Relaxed structures from a DFT study of Nb4O5 (P42/nmc)

They can include metastable forms and reference structures, such as a clean host or a free molecule. Learned potentials proposed many of the starting structures, and made any amorphous part.

A crystal (Nb4O5), relaxed in rev-vdW-DF2:
{"group": "P4_2/nmc", "origin": 2, "cell": {"a": 6.66, "c": 4.817}, "sites": [["Nb", "8g", 0.0456, 0.25, 0.5458], ["O", "2a", 0.25, 0.75, 0.25], ["O", "8f", 0.0369, 0.5369, 0.75]]}
